Relaxed point defects in In2TeSe (P-6m2)

Each is one defect in a periodic cell, named by the atoms that it adds and removes. Nearby atoms may have rearranged, and its site needn't be the most stable one. Unless it was free, the lattice is the bulk crystal's, which may come from another functional.

In in place of one Se atom (In29Se13Te14, charge +1), relaxed in r2SCAN+rVV10:
56
Lattice="8.3389 7.2217 0 -2.0847 10.8325 0 0 0 17.249" pbc="T T T"
In 6.24 17.873 1.325
In 4.174 14.323 1.445
In 2.045 3.556 1.468
In 0.035 7.119 1.461
In 4.165 7.058 1.485
In 2.126 10.645 1.46
In 6.276 10.73 1.498
Te 4.171 4.662 2.931
Te 6.32 8.262 2.941
Te -0.065 11.888 2.874
Te 4.142 11.915 2.912
Te 6.26 15.538 2.91
Te -0.015 4.724 2.958
Te 2.109 8.289 2.969
In 0.144 0.511 5.264
Se 2.183 3.839 6.013
Se 0.043 7.145 5.96
Se 4.313 7.34 6.047
Se 1.95 10.912 6.01
Se 6.102 11.073 5.957
Se 4.155 14.518 5.984
In -0.069 2.709 7.008
In -0.269 9.576 6.989
In 2.181 6.17 7.231
In 4.111 9.777 7.169
In 2.064 13.31 7.188
In 6.246 13.374 7.212
In 6.311 5.992 7.254
In -0.025 9.73 9.834
In -0.019 2.572 9.851
In 2.095 6.147 10.007
In 4.163 9.774 9.955
In 2.081 13.352 9.972
In 6.275 13.363 9.995
In 6.331 6.16 10.082
Se 0.06 0.192 11.128
Se 2.061 3.72 11.13
Se 4.202 7.36 11.149
Se 2.036 10.924 11.109
Se 0.006 7.37 11.159
Se 6.251 10.949 11.151
Se 4.167 14.558 11.174
Te 6.228 8.328 14.436
Te 0.014 11.943 14.446
Te 6.259 15.5 14.418
Te -0.018 4.691 14.491
Te 4.163 4.705 14.498
Te 2.093 8.295 14.477
Te 4.168 11.899 14.523
In 6.251 17.927 15.811
In 2.079 3.494 15.939
In 0.002 7.11 15.927
In 4.195 7.116 15.944
In 2.055 10.704 15.927
In 4.189 14.338 15.926
In 6.269 10.686 15.965

In in place of one Se atom (In29Se13Te14, charge +3), relaxed in r2SCAN+rVV10:
56
Lattice="8.3389 7.2217 0 -2.0847 10.8325 0 0 0 17.249" pbc="T T T"
In 6.243 18.04 1.214
In 2.02 3.702 1.427
In 2.156 10.773 1.432
In 6.26 10.92 1.444
In 4.088 14.437 1.447
In 4.155 7.137 1.454
In 0.085 7.255 1.458
Te -0.054 12.01 2.81
Te -0.032 4.863 2.949
Te 6.306 8.411 2.857
Te 4.153 12.049 2.939
Te 6.244 15.707 2.881
Te 4.121 4.776 2.959
Te 2.139 8.428 2.957
In 0.051 0.043 4.841
Se 2.065 3.58 5.962
Se -0.012 7.249 5.956
Se 4.194 7.195 5.981
Se 2.1 10.849 5.957
Se 6.279 10.845 5.966
Se 4.178 14.471 5.981
In 2.062 6.01 7.161
In 4.205 9.623 7.17
In 2.08 13.232 7.185
In 6.257 13.275 7.192
In -0.008 2.637 7.303
In 6.038 5.891 7.348
In 0.184 9.559 7.258
In 2.084 6.013 9.971
In 4.18 9.629 9.968
In 2.094 13.241 9.982
In 6.265 13.241 9.988
In 0.003 2.386 10.113
In -0.005 9.644 10.082
In 6.277 6.023 10.153
Se 2.097 3.619 11.173
Se 0.009 7.222 11.166
Se 4.145 7.232 11.175
Se 2.103 10.838 11.167
Se 6.242 10.84 11.179
Se 4.174 14.419 11.194
Se -2.068 10.835 11.266
Te 6.193 8.455 14.405
Te 0.029 12.063 14.411
Te 6.244 15.591 14.403
Te -0.02 4.826 14.469
Te 4.166 4.818 14.467
Te 2.077 8.411 14.475
Te 4.157 12.038 14.483
In 8.328 7.216 15.711
In 2.075 3.615 15.896
In -0.012 7.234 15.92
In 4.184 7.216 15.915
In 2.073 10.825 15.901
In 6.254 10.823 15.911
In 4.174 14.455 15.914

In in place of one Se atom (In29Se13Te14, charge -1), relaxed in r2SCAN+rVV10:
56
Lattice="8.3389 7.2217 0 -2.0847 10.8325 0 0 0 17.249" pbc="T T T"
In 2.056 3.59 1.446
In -0.017 7.22 1.432
In 4.161 7.216 1.431
In 2.058 10.83 1.421
In 6.238 10.812 1.431
In 4.169 14.435 1.434
In 6.233 18.032 1.409
Te -0.028 4.807 2.885
Te 4.151 4.805 2.872
Te 2.061 8.423 2.875
Te 6.244 8.406 2.917
Te -0.046 12.01 2.921
Te 4.141 12.021 2.872
Te 6.236 15.645 2.928
In 0.023 0.05 5.9
Se 2.266 3.76 6.02
Se 0.043 7.047 6.028
Se 4.013 7.323 5.99
Se 2.234 10.815 6.005
Se 6.208 10.994 6.024
Se 4.091 14.344 6.012
In 6.149 6.016 6.935
In 0.073 2.572 6.967
In 0.094 9.549 6.959
In 4.259 9.656 7.247
In 2.078 13.172 7.247
In 2.127 6.048 7.324
In 6.221 13.322 7.254
In 0.025 2.484 9.812
In 6.202 6.027 9.79
In 0.05 9.611 9.804
In 4.194 9.643 10.032
In 2.099 13.237 10.033
In 6.256 13.272 10.035
In 2.111 6.038 10.095
Se 0.002 0.019 10.961
Se 2.087 3.602 11.206
Se 4.211 7.246 11.226
Se 0.001 7.264 11.202
Se 2.079 10.817 11.184
Se 6.289 10.852 11.184
Se 4.161 14.502 11.177
Te 6.241 8.406 14.414
Te -0.026 12.022 14.416
Te 4.159 12.024 14.448
Te 6.241 15.635 14.414
Te -0.016 4.797 14.467
Te 4.149 4.795 14.482
Te 2.068 8.413 14.454
In 2.071 3.571 15.921
In -0.02 7.217 15.906
In 4.174 7.223 15.907
In 2.062 10.834 15.894
In 6.243 10.795 15.906
In 4.187 14.435 15.911
In 6.243 18.036 15.879

In in place of one Se atom (In29Se13Te14, charge -3), relaxed in r2SCAN+rVV10:
56
Lattice="8.3389 7.2217 0 -2.0847 10.8325 0 0 0 17.249" pbc="T T T"
In 2.091 3.587 1.36
In -0.037 7.202 1.371
In 8.319 7.216 1.414
In 4.191 7.293 1.363
In 6.187 10.733 1.379
In 2.056 10.86 1.399
In 4.201 14.429 1.376
Te -0.041 4.775 2.789
Te 4.162 4.828 2.78
Te 2.046 8.413 2.828
Te -0.038 12.038 2.914
Te 4.158 12.032 2.861
Te 6.244 15.636 2.901
Te 6.262 8.385 2.976
In 0.011 0.075 5.293
Se 2.219 3.719 6.109
Se 0.02 7.099 6.116
Se 4.051 7.306 6.105
Se 2.155 10.838 6.107
Se 6.24 10.915 6.136
Se 4.146 14.403 6.115
In 6.403 6.181 7.011
In -0.175 9.705 7.007
In 0.082 2.248 7.058
In 2.105 6.039 7.346
In 4.201 9.67 7.288
In 2.108 13.226 7.29
In 6.24 13.269 7.298
In 0.052 2.461 9.912
In 6.247 6.018 9.876
In -0.003 9.612 9.873
In 2.115 6.038 10.12
In 4.166 9.66 10.073
In 6.268 13.236 10.084
In 2.121 13.26 10.083
Se 0.005 0.016 11.139
Se 2.061 10.844 11.232
Se 2.144 3.636 11.295
Se 0.003 7.221 11.268
Se 4.19 7.269 11.262
Se 6.258 10.834 11.251
Se 4.198 14.454 11.266
Te -0.022 4.803 14.378
Te 4.158 4.785 14.353
Te 2.066 8.423 14.369
Te 6.231 8.401 14.378
Te -0.025 12.007 14.421
Te 4.146 12.026 14.364
Te 6.239 15.652 14.403
In 2.08 3.613 15.838
In 0.001 7.214 15.845
In 4.142 7.188 15.834
In 6.233 10.815 15.846
In 4.162 14.427 15.847
In 8.305 7.221 15.88
In 2.098 10.817 15.866

In in place of one Se atom (In29Se13Te14, charge +2, atomic moments summing to 0.5 μB), relaxed in r2SCAN+rVV10:
56
Lattice="8.3389 7.2217 0 -2.0847 10.8325 0 0 0 17.249" pbc="T T T"
In 8.303 7.224 1.257
In 2.013 3.684 1.441
In 6.238 10.865 1.45
In 4.168 7.174 1.464
In 0.058 7.252 1.461
In 2.114 10.793 1.452
In 4.094 14.453 1.457
Te -0.051 4.853 2.933
Te 6.295 8.401 2.904
Te -0.085 12.009 2.859
Te 4.146 12.058 2.923
Te 6.237 15.721 2.903
Te 4.11 4.788 2.952
Te 2.115 8.429 2.95
In -1.885 10.77 5.06
Se 2.035 3.507 6.006
Se 0.036 7.151 5.975
Se 4.14 7.201 5.995
Se 2.183 10.886 5.966
Se 6.227 10.876 5.977
Se 4.209 14.57 6.022
In 0.076 9.615 7.046
In -0.121 2.453 7.23
In 2.067 5.935 7.19
In 4.188 9.625 7.188
In 2.114 13.264 7.186
In 6.263 13.286 7.198
In 6.141 6.089 7.289
In 0.019 9.642 9.901
In 2.099 5.999 9.984
In 4.183 9.625 9.98
In 2.115 13.247 9.98
In 6.287 13.243 9.988
In 0 2.374 10.065
In 6.307 6.053 10.113
Se 0.029 7.256 11.133
Se 2.086 10.831 11.133
Se 2.094 3.596 11.167
Se 4.165 7.223 11.184
Se -2.014 10.82 11.224
Se 6.253 10.838 11.183
Se 4.193 14.448 11.177
Te 6.198 8.444 14.397
Te 0.017 12.061 14.407
Te 6.244 15.602 14.406
Te -0.027 4.822 14.484
Te 4.157 4.818 14.486
Te 2.072 8.421 14.474
Te 4.145 12.043 14.496
In 8.325 7.221 15.745
In 2.069 3.601 15.908
In -0.016 7.239 15.923
In 4.177 7.229 15.924
In 2.053 10.832 15.915
In 6.242 10.808 15.917
In 4.18 14.464 15.925

In in place of one Se atom (In29Se13Te14, charge -2, atomic moments summing to 0.5 μB), relaxed in r2SCAN+rVV10:
56
Lattice="8.3389 7.2217 0 -2.0847 10.8325 0 0 0 17.249" pbc="T T T"
In 2.062 3.575 1.423
In -0.033 7.205 1.415
In 4.161 7.234 1.413
In 8.318 7.204 1.438
In 2.042 10.844 1.426
In 6.211 10.78 1.42
In 4.181 14.427 1.423
Te 4.147 4.803 2.845
Te -0.039 4.788 2.858
Te 2.049 8.414 2.864
Te 6.237 8.396 2.948
Te 4.14 12.019 2.879
Te 6.237 15.634 2.933
Te -0.051 12.017 2.956
In 0.023 0.068 5.511
Se 4.038 7.322 6.036
Se 2.203 10.828 6.05
Se 4.126 14.377 6.048
Se 2.249 3.748 6.059
Se 0.039 7.077 6.064
Se 6.231 10.962 6.068
In 6.29 6.105 6.948
In 0.083 2.407 6.99
In -0.045 9.639 6.963
In 2.124 6.052 7.326
In 4.241 9.668 7.257
In 2.103 13.204 7.255
In 6.237 13.3 7.264
In 0.04 2.476 9.844
In 6.232 6.033 9.814
In 0.035 9.617 9.82
In 4.187 9.656 10.043
In 2.115 13.254 10.044
In 6.268 13.261 10.049
In 2.118 6.043 10.099
Se 0.012 0.022 11.033
Se 2.117 3.62 11.235
Se 0.007 7.252 11.224
Se 4.209 7.26 11.234
Se 2.077 10.837 11.198
Se 6.28 10.848 11.208
Se 4.184 14.488 11.205
Te -0.029 4.793 14.434
Te 4.147 4.782 14.436
Te 2.066 8.411 14.426
Te 6.238 8.396 14.409
Te -0.036 12.009 14.424
Te 4.147 12.022 14.42
Te 6.234 15.645 14.422
In 2.065 3.583 15.895
In -0.017 7.209 15.887
In 4.159 7.202 15.884
In 8.316 7.208 15.904
In 2.069 10.823 15.892
In 6.23 10.797 15.889
In 4.172 14.427 15.896

Te in place of one In atom (In27Se14Te15, charge +1), loosely relaxed in r2SCAN+rVV10:
56
Lattice="8.3389 7.2217 0 -2.0847 10.8325 0 0 0 17.249" pbc="T T T"
Te 7.384 6.707 0.52
In 0.143 7.152 1.345
In 6.241 10.979 1.361
In 3.976 7.233 1.488
In 1.944 10.874 1.535
In 2.02 3.517 1.605
In 4.029 14.227 1.574
Te 6.389 8.363 2.539
Te 6.251 15.799 2.487
Te -0.173 11.941 2.902
Te 4.133 4.839 2.96
Te -0.086 4.874 2.956
Te 1.979 8.448 3.003
Te 4.154 11.863 3.033
Se 2.091 3.602 6.036
Se -0.019 7.226 6.046
Se 4.205 7.224 6.036
Se 4.21 14.447 6.03
Se 6.253 18.037 6.034
Se 2.095 10.811 6.06
Se 6.276 10.783 6.05
In 0.033 2.376 7.239
In 2.1 6.015 7.195
In 6.278 6.011 7.244
In -0.001 9.631 7.238
In 4.184 9.612 7.248
In 2.112 13.236 7.199
In 6.265 13.206 7.231
In 0.026 2.399 10.035
In 2.105 6.026 9.993
In 6.271 6.005 10.041
In 0.019 9.623 10.033
In 4.198 9.612 10.035
In 2.114 13.236 9.996
In 6.27 13.224 10.027
Se 2.116 3.621 11.181
Se 0.014 7.212 11.204
Se 4.177 7.204 11.218
Se -2.068 10.825 11.25
Se 2.105 10.835 11.196
Se 6.277 10.823 11.224
Se 4.183 14.429 11.216
Te 0.057 4.788 14.368
Te 2.06 8.485 14.364
Te 6.075 8.545 14.416
Te 4.124 12.044 14.413
Te 0.264 12.215 14.401
Te 4.149 4.855 14.52
Te 6.172 15.428 14.503
In -1.981 10.892 14.991
In 0.105 7.176 15.837
In 6.277 10.982 15.85
In 4.056 7.245 15.959
In 2.159 10.774 16.006
In 3.999 14.343 16.049
In 2.057 3.7 16.063

Te in place of one In atom (In27Se14Te15, charge +3), loosely relaxed in r2SCAN+rVV10:
56
Lattice="8.3389 7.2217 0 -2.0847 10.8325 0 0 0 17.249" pbc="T T T"
In 4.082 7.165 1.405
In 2.004 10.827 1.449
In 6.183 10.847 1.449
In 1.958 3.669 1.458
In -0.012 7.247 1.49
In 4.086 14.49 1.475
Te 8.292 7.236 1.584
Te 4.079 12.057 2.919
Te -0.127 4.848 2.975
Te 4.058 4.799 2.958
Te 6.155 8.396 3.01
Te 2.082 8.451 2.956
Te -0.111 12.054 3.056
Te 6.196 15.708 3.073
Se 2.165 3.582 6.019
Se 0.055 7.226 6.026
Se 4.259 7.228 6.024
Se 2.161 10.824 6.035
Se 6.322 10.821 6.047
Se 4.255 14.431 6.028
Se -2.012 10.83 6.077
In 0.08 2.411 7.225
In 2.164 6.014 7.181
In 6.325 6 7.216
In 0.091 9.619 7.228
In 4.252 9.62 7.246
In 2.168 13.221 7.228
In 6.335 13.231 7.241
In 0.071 2.517 10.013
In 2.153 6.018 9.977
In 6.228 5.954 10.002
In 0.176 9.574 10.023
In 4.266 9.626 10.036
In 2.142 13.216 10.021
In 6.324 13.265 10.031
Se -2.03 10.826 11.109
Se 2.161 3.641 11.2
Se 0.092 7.202 11.219
Se 4.208 7.206 11.203
Se 2.185 10.823 11.235
Se 6.325 10.868 11.226
Se 4.206 14.422 11.215
In 8.283 7.214 13.885
Te 5.94 8.597 14.227
Te 0.173 12.214 14.253
Te 6.188 15.344 14.253
Te 4.083 4.807 14.477
Te -0.077 4.858 14.491
Te 1.997 8.416 14.481
Te 4.08 12.051 14.621
In 1.966 3.62 15.928
In 4.143 7.211 15.878
In 1.943 10.799 15.932
In 6.244 10.808 15.932
In -0.065 7.281 15.96
In 4.099 14.53 15.953

Te in place of one In atom (In27Se14Te15, charge -1), loosely relaxed in r2SCAN+rVV10:
56
Lattice="8.3389 7.2217 0 -2.0847 10.8325 0 0 0 17.249" pbc="T T T"
Te 7.62 7.146 0.479
In -0.043 7.337 1.262
In 4.17 14.503 1.389
In 4.229 7.374 1.515
In 1.982 3.5 1.57
In 6.209 10.692 1.628
In 1.895 10.997 1.583
Te 6.228 16.138 2.443
Te 4.121 4.871 2.792
Te -0.096 4.992 2.831
Te 1.962 8.469 2.834
Te 4.141 12.147 2.887
Te -0.117 12.078 3.121
Te 6.049 8.502 3.295
Se 2.071 3.625 6.007
Se -0.02 7.229 6.041
Se 2.099 10.806 6.01
Se 4.194 14.455 6.03
Se 4.151 7.188 6.056
Se 6.266 10.856 6.059
Se 6.255 18.024 6.075
In 0.014 2.403 7.211
In 2.072 6.001 7.226
In 6.247 6.005 7.245
In 0.025 9.623 7.23
In 4.182 9.61 7.201
In 2.082 13.227 7.152
In 6.263 13.247 7.251
In 0.012 2.407 10.007
In 2.106 6.007 10.007
In 6.252 6 10.033
In 0.041 9.614 10.021
In 4.197 9.607 10
In 2.067 13.216 9.955
In 6.261 13.239 10.04
Se 2.095 3.597 11.188
Se 0.033 7.203 11.207
Se 4.174 7.208 11.218
Se -2.067 10.821 11.189
Se 2.121 10.829 11.188
Se 6.266 10.823 11.206
Se 4.121 14.407 11.184
Te 6.238 15.25 14.08
Te 6.19 8.411 14.306
Te 0.195 12.056 14.287
Te 0.002 4.616 14.513
Te 2.093 8.41 14.465
Te 4.124 4.778 14.57
Te 4.191 11.869 14.596
In -1.958 10.553 15.125
In -0.002 7.113 15.764
In 4.214 14.385 15.877
In 2.078 3.457 16.038
In 4.212 7.228 15.98
In 2.041 10.774 16.044
In 6.298 10.651 16.075

Te in place of one In atom (In27Se14Te15, charge -3), relaxed in r2SCAN+rVV10:
56
Lattice="8.3389 7.2217 0 -2.0847 10.8325 0 0 0 17.249" pbc="T T T"
Te 7.898 6.962 0.446
In 2.04 3.364 1.538
In 4.466 7.327 1.484
In -0.217 7.424 1.524
In 4.424 14.645 1.508
In 6.246 10.592 1.574
In 1.883 10.933 1.573
Te 4.162 4.818 2.725
Te -0.012 4.853 2.754
Te 2.097 8.394 2.765
Te 4.152 12.082 2.771
Te -0.127 11.971 3.136
Te 6.196 8.453 3.314
Te 6.261 15.575 3.348
Se 2.051 3.617 5.966
Se 0.021 7.224 6.003
Se 4.155 7.199 5.999
Se 2.08 10.826 5.953
Se 6.248 10.865 6.005
Se 4.117 14.433 6
Se 6.248 18.041 6.08
In 4.159 9.628 7.143
In -0.005 2.429 7.182
In 2.088 6.004 7.191
In 6.223 5.996 7.197
In 0.039 9.624 7.192
In 2.031 13.23 7.158
In 6.25 13.276 7.16
In 0.002 2.424 9.979
In 2.094 5.983 9.971
In 6.221 5.981 9.99
In 0.048 9.599 9.988
In 4.185 9.602 9.957
In 2.034 13.193 9.966
In 6.25 13.274 9.962
Se 6.247 10.866 11.145
Se 6.255 18.036 11.127
Se 2.068 3.598 11.207
Se 0.018 7.196 11.18
Se 4.151 7.2 11.185
Se 2.115 10.797 11.197
Se 4.108 14.401 11.164
Te 6.247 15.371 14.04
Te 6.019 8.557 14.051
Te 0.126 12.114 14.195
Te -0.038 4.772 14.638
Te 2.011 8.405 14.6
Te 4.133 11.995 14.634
Te 4.184 4.806 14.654
In 8.247 7.162 15.067
In 2.068 3.469 16.014
In -0.179 7.291 15.989
In 4.296 7.317 15.962
In 6.235 10.62 16.019
In 1.941 10.863 16.026
In 4.343 14.509 15.988

Te in place of one In atom (In27Se14Te15, charge +2, atomic moments summing to 0.6 μB), loosely relaxed in r2SCAN+rVV10:
56
Lattice="8.3389 7.2217 0 -2.0847 10.8325 0 0 0 17.249" pbc="T T T"
Te -1.792 10.678 1.154
In 1.975 3.693 1.428
In 4.079 14.502 1.443
In -0.031 7.222 1.51
In 4.159 7.227 1.51
In 6.227 10.753 1.534
In 2.093 10.878 1.498
Te 4.058 4.785 2.947
Te 2.046 8.469 2.935
Te -0.132 12.038 2.908
Te 4.172 12.113 2.932
Te 6.184 15.783 2.926
Te -0.073 4.832 2.978
Te 6.202 8.385 3.034
Se 2.132 3.576 6.023
Se 0.03 7.227 6.032
Se 4.225 7.219 6.027
Se 2.129 10.825 6.039
Se 4.231 14.444 6.037
Se -2.032 10.824 6.086
Se 6.295 10.824 6.052
In 0.048 2.406 7.225
In 2.135 6.007 7.183
In 6.298 6.009 7.223
In 0.063 9.619 7.236
In 4.221 9.616 7.234
In 2.14 13.225 7.224
In 6.309 13.233 7.241
In 0.034 2.507 10.014
In 2.122 6.008 9.98
In 6.2 5.953 10.012
In 0.14 9.569 10.029
In 4.228 9.617 10.028
In 2.111 13.21 10.019
In 6.285 13.256 10.033
Se -2.057 10.827 11.132
Se 2.129 3.629 11.206
Se 0.058 7.194 11.221
Se 4.175 7.204 11.21
Se 2.154 10.819 11.238
Se 6.283 10.856 11.226
Se 4.172 14.417 11.225
In 8.291 7.24 13.932
Te 5.95 8.605 14.29
Te 0.205 12.211 14.28
Te 6.204 15.364 14.264
Te -0.09 4.856 14.492
Te 4.095 4.859 14.465
Te 2.024 8.418 14.54
Te 4.108 12.038 14.62
In 1.986 3.655 15.907
In 4.089 14.525 15.928
In 4.16 7.21 15.98
In -0.057 7.272 15.987
In 1.982 10.811 15.986
In 6.258 10.827 16.014

Te in place of one In atom (In27Se14Te15, charge -2, atomic moments summing to 0.6 μB), relaxed in r2SCAN+rVV10:
56
Lattice="8.3389 7.2217 0 -2.0847 10.8325 0 0 0 17.249" pbc="T T T"
Te 7.91 6.977 0.598
In 4.34 7.29 1.445
In -0.161 7.357 1.507
In 6.243 10.647 1.508
In 4.349 14.53 1.521
In 2.032 3.37 1.554
In 1.876 10.927 1.558
Te 4.15 4.81 2.747
Te -0.033 4.841 2.788
Te 2.091 8.406 2.794
Te 4.152 12.016 2.813
Te 6.268 8.393 3.119
Te -0.036 12.011 3.199
Te 6.255 15.648 3.19
Se 2.065 3.625 5.975
Se 0.009 7.224 5.99
Se 4.168 7.203 6
Se 2.095 10.813 5.975
Se 6.254 10.834 6.002
Se 4.138 14.438 5.994
Se 6.249 18.041 6.084
In 2.05 13.226 7.148
In 0.007 2.423 7.188
In 2.085 6.011 7.177
In 6.229 5.996 7.206
In 0.034 9.617 7.194
In 4.168 9.618 7.172
In 6.253 13.255 7.152
In 0.01 2.413 9.981
In 2.092 5.999 9.956
In 6.235 5.987 9.995
In 0.034 9.604 9.988
In 4.186 9.603 9.974
In 2.051 13.204 9.953
In 6.254 13.255 9.951
Se -2.081 10.817 11.146
Se 6.258 10.858 11.147
Se 2.081 3.612 11.176
Se 0.009 7.195 11.165
Se 4.152 7.195 11.179
Se 2.106 10.809 11.181
Se 4.129 14.4 11.152
Te 6.037 8.54 14.106
Te 0.112 12.127 14.222
Te 6.226 15.443 14.154
Te -0.023 4.784 14.622
Te 4.159 4.804 14.641
Te 2.012 8.427 14.574
Te 4.112 12.016 14.617
In 8.259 7.22 15.189
In 4.248 7.307 15.93
In 2.061 3.48 16.027
In -0.139 7.278 15.975
In 6.218 10.677 15.969
In 1.941 10.871 16.013
In 4.286 14.495 15.998

Se in place of one In atom (In27Se15Te14, charge +1), relaxed in r2SCAN+rVV10:
56
Lattice="8.3389 7.2217 0 -2.0847 10.8325 0 0 0 17.249" pbc="T T T"
In 4.024 7.117 1.326
In 4.008 14.458 1.301
In 2.051 3.661 1.38
In 0.032 7.192 1.364
In 2.231 10.791 1.359
In 6.231 10.929 1.367
Se -2.073 10.814 1.66
Te 6.043 8.459 2.753
Te 0.119 12.018 2.79
Te 6.17 15.511 2.806
Te -0.02 4.805 2.891
Te 4.102 4.8 2.915
Te 2.053 8.435 2.878
Te 4.194 12.134 2.9
Se 2.1 3.605 6.019
Se 0.009 7.228 6.018
Se 4.193 7.227 6.021
Se -2.073 10.837 5.985
Se 2.096 10.839 6.017
Se 6.268 10.826 6.018
Se 4.194 14.456 6.03
In 0.017 2.394 7.202
In 2.106 6.022 7.198
In 6.285 6.032 7.211
In 0.006 9.64 7.203
In 4.186 9.633 7.21
In 2.108 13.243 7.209
In 6.277 13.233 7.212
In 0.018 2.394 9.998
In 2.106 6.024 9.998
In 6.285 6.03 10.007
In 0.006 9.635 10.002
In 4.182 9.634 10.005
In 2.114 13.246 10.003
In 6.279 13.234 10.006
Se 2.097 3.609 11.174
Se 0.014 7.226 11.189
Se 4.188 7.229 11.189
Se -2.068 10.837 11.213
Se 2.087 10.841 11.187
Se 6.271 10.822 11.189
Se 4.199 14.453 11.19
Te 4.101 4.788 14.298
Te 2.049 8.425 14.346
Te 4.145 12.019 14.3
Te -0.029 4.804 14.357
Te 6.21 15.681 14.533
Te 6.255 8.395 14.591
Te -0.059 11.989 14.587
In 4.069 7.146 15.812
In 0.018 7.186 15.84
In 2.156 10.796 15.846
In 4.062 14.397 15.785
In 2.061 3.658 15.858
In 6.215 10.911 15.851
In 6.234 18.019 16.089

Se in place of one In atom (In27Se15Te14, charge -1), loosely relaxed in r2SCAN+rVV10:
56
Lattice="8.3389 7.2217 0 -2.0847 10.8325 0 0 0 17.249" pbc="T T T"
Se 8.091 7.89 0.513
In 1.956 10.781 1.252
In 2.021 3.543 1.373
In -0.187 7.282 1.55
In 4.244 14.58 1.508
In 4.283 7.232 1.629
In 6.107 10.649 1.627
Te -0.525 11.743 2.329
Te -0.057 4.772 2.829
Te 2.025 8.454 2.816
Te 3.914 12.084 2.789
Te 4.053 4.718 2.9
Te 6.187 15.671 3.079
Te 6.112 8.443 3.289
Se 2.083 3.578 6.041
Se 0.024 7.216 6.024
Se 4.169 7.191 6.038
Se 2.072 10.835 6.028
Se 6.265 10.867 6.04
Se 4.164 14.43 6.043
Se -2.048 10.829 6.07
In 0.001 2.407 7.23
In 2.091 6.005 7.218
In 6.272 6.003 7.214
In 0.029 9.604 7.238
In 4.188 9.622 7.17
In 2.095 13.233 7.233
In 6.278 13.261 7.222
In 0.017 2.416 10.02
In 2.103 6.033 10.004
In 6.275 6.01 10.009
In 0.038 9.607 10.031
In 4.218 9.615 9.971
In 2.102 13.231 10.027
In 6.283 13.259 10.021
Se 2.098 3.636 11.192
Se 0.03 7.214 11.237
Se 4.196 7.225 11.19
Se -2.061 10.831 11.196
Se 2.143 10.804 11.185
Se 6.267 10.841 11.194
Se 4.179 14.444 11.212
Te 0.278 12.186 14.132
Te 6.203 8.476 14.37
Te 6.346 15.555 14.363
Te 4.261 4.887 14.494
Te 2.151 8.3 14.534
Te 4.297 12.083 14.512
Te -0.027 4.772 14.57
In -1.845 10.919 15.306
In 2.147 10.819 15.756
In 2.172 3.598 15.864
In 0.018 7.205 16.029
In 4.249 14.508 15.979
In 4.313 7.223 16.077
In 6.273 10.748 16.09

Se in place of one In atom (In27Se15Te14, charge -3), loosely relaxed in r2SCAN+rVV10:
56
Lattice="8.3389 7.2217 0 -2.0847 10.8325 0 0 0 17.249" pbc="T T T"
Se 7.496 6.711 0.443
In 4.707 7.286 1.357
In 4.477 14.695 1.484
In 2.116 3.415 1.566
In -0.098 7.469 1.581
In 6.239 10.658 1.625
In 1.972 10.907 1.612
Te 4.225 4.854 2.744
Te 2.268 8.37 2.745
Te 0.03 4.884 2.762
Te 4.169 12.144 2.824
Te -0.248 11.875 2.889
Te 6.241 8.5 3.324
Te 6.313 15.574 3.358
Se 2.101 10.85 5.936
Se 2.086 3.628 5.958
Se 0.061 7.24 5.99
Se 4.194 7.225 5.989
Se 6.28 10.876 5.999
Se 4.156 14.459 5.996
Se -2.045 10.832 6.054
In 4.182 9.652 7.124
In 2.069 13.25 7.148
In 6.288 13.291 7.139
In 0.031 2.432 7.169
In 2.13 6.023 7.179
In 6.267 6.026 7.186
In 0.071 9.639 7.183
In 4.192 9.627 9.939
In 6.278 13.286 9.936
In 0.028 2.423 9.968
In 2.12 5.984 9.964
In 6.262 6.006 9.977
In 0.061 9.616 9.982
In 2.06 13.212 9.953
Se -2.056 10.829 11.14
Se 6.267 10.874 11.114
Se 4.141 14.419 11.139
Se 2.092 3.597 11.204
Se 0.04 7.205 11.163
Se 4.179 7.224 11.159
Se 2.126 10.822 11.19
Te 6.058 8.575 14.13
Te 6.222 15.429 14.127
Te -0.012 12.062 14.429
Te 1.953 8.442 14.53
Te 4.169 4.801 14.588
Te 4.112 11.986 14.592
Te -0.05 4.814 14.691
In 8.117 7.117 15.324
In 4.179 7.331 15.885
In -0.169 7.332 16.034
In 4.283 14.473 15.979
In 2.083 3.557 16.056
In 6.198 10.678 16.059
In 1.996 10.841 16.069

Se in place of one In atom (In27Se15Te14, charge -2, atomic moments summing to 0.6 μB), loosely relaxed in r2SCAN+rVV10:
56
Lattice="8.3389 7.2217 0 -2.0847 10.8325 0 0 0 17.249" pbc="T T T"
Se 7.587 6.987 0.55
In 4.508 7.298 1.442
In -0.078 7.364 1.41
In 4.307 14.52 1.468
In 2.041 3.455 1.579
In 6.273 10.603 1.571
In 1.951 10.938 1.607
Te 4.174 4.839 2.783
Te -0.045 4.911 2.809
Te 2.138 8.386 2.757
Te 6.272 15.931 2.826
Te 4.211 12.073 2.854
Te -0.105 12.001 3.079
Te 6.17 8.474 3.316
Se 2.093 3.643 5.972
Se 4.173 7.219 6.016
Se 0.015 7.254 5.981
Se 2.117 10.832 5.969
Se 6.284 10.875 6.027
Se 4.195 14.471 5.991
Se -2.06 10.831 6.072
In 2.095 13.248 7.128
In 0.036 2.434 7.184
In 2.091 6.029 7.182
In 6.257 6.023 7.203
In 0.056 9.636 7.197
In 4.195 9.64 7.166
In 6.29 13.284 7.19
In 2.087 13.234 9.936
In 0.037 2.428 9.979
In 2.103 6.021 9.969
In 6.27 6.016 9.993
In 0.061 9.625 9.995
In 4.206 9.634 9.971
In 6.288 13.283 9.986
Se 2.115 3.616 11.174
Se 0.042 7.226 11.2
Se 4.178 7.221 11.168
Se -2.05 10.84 11.154
Se 2.128 10.849 11.178
Se 6.282 10.866 11.154
Se 4.149 14.429 11.156
Te 6.114 8.478 14.191
Te 6.22 15.416 14.153
Te 0.049 12.051 14.395
Te 2.033 8.429 14.535
Te -0.032 4.722 14.579
Te 4.135 4.776 14.598
Te 4.137 11.96 14.598
In 6.163 17.913 15.379
In -0.098 7.215 15.894
In 4.22 7.272 15.934
In 6.235 10.653 16.018
In 4.249 14.448 15.951
In 2.056 3.513 16.057
In 2.006 10.828 16.066
